Relaxed crystal structures

Au2SbS2 (C2/m), relaxed in r2SCAN:
{"group": "C2/m", "cell": {"a": 6.7, "b": 14.544, "c": 5.236, "beta": 93.83}, "sites": [["Au", "4e", 0.25, 0.25, 0], ["Au", "4h", 0, 0.1322, 0.5], ["Sb", "4i", 0.2071, 0, 0.9511], ["S", "8j", 0.2141, 0.3738, 0.7256]]}

Bi3O2S3 (C2/m), relaxed in r2SCAN:
{"group": "I2/m", "cell": {"a": 3.955, "b": 3.948, "c": 42.791, "beta": 91.43}, "sites": [["Bi", "4i", 0.917, 0, 0.0557], ["Bi", "4i", 0.9936, 0, 0.2056], ["Bi", "4i", 0.0525, 0, 0.3855], ["O", "4i", 0.4501, 0, 0.0852], ["O", "4i", 0.4505, 0, 0.5851], ["S", "4i", 0.9714, 0, 0.1469], ["S", "4i", 0.0109, 0, 0.2853], ["S", "4i", 0.0528, 0, 0.4764]]}

Bi3O2S3 (C2/m), relaxed in r2SCAN:
{"group": "C2/m", "cell": {"a": 5.59, "b": 5.59, "c": 21.642, "beta": 99.15}, "sites": [["Bi", "4i", 0.9844, 0, 0.111], ["Bi", "4i", 0.1993, 0, 0.4111], ["Bi", "4i", 0.431, 0, 0.7712], ["O", "8j", 0.2917, 0.2496, 0.17], ["S", "4i", 0.1217, 0, 0.2937], ["S", "4i", 0.2946, 0, 0.5706], ["S", "4i", 0.5237, 0, 0.9535]]}
